Relaxed structures: Fm-3m ZrO2(110) on Fd-3m C(110)

1 cell of ZrO2(110) on 2 of C(110), with [1-10] along [001]; the film is strained by −0.9% and −0.9% in the plane and +0.9% along its normal. The learned potential PET-MAD placed the film on the substrate, for up to three pairs of terminations. DFT then relaxed up to 6 Å on each side of the interface, with the rest of the substrate held and the rest of the film rigid, and the same atoms of each slab alone.

The strained slab of Fm-3m ZrO2(110) alone (22 O and 11 Zr atoms), relaxed in r2SCAN+rVV10:
33
Lattice="0 3.5588 0 -5.0329 0 0 0 0 32" pbc="T T F"
O -3.791 3.11 6.919
O -1.195 3.11 6.877
Zr -0.05 1.33 7.169
Zr -2.539 3.11 8.543
O -3.858 1.33 8.761
O -1.348 1.33 8.756
O -3.388 3.11 10.56
O -0.877 3.111 10.64
Zr -4.853 1.332 10.678
O -3.628 1.331 12.412
O -1.1 1.332 12.412
Zr -2.364 3.111 12.412
Zr -4.881 1.332 14.225
O -3.617 3.111 14.225
O -1.111 3.111 14.225
O -3.628 1.331 16.037
O -1.1 1.332 16.038
Zr -2.364 3.111 16.038
O -1.111 3.111 17.85
Zr -4.881 1.332 17.85
O -3.617 3.111 17.85
O -3.628 1.331 19.663
O -1.1 1.332 19.663
Zr -2.364 3.111 19.663
Zr -4.878 1.334 21.394
O -3.597 3.111 21.467
O -1.086 3.111 21.463
O -3.643 1.331 23.271
O -1.13 1.331 23.276
Zr -2.376 3.11 23.453
Zr -4.892 1.329 24.866
O -3.658 3.109 25.126
O -1.065 3.108 25.134
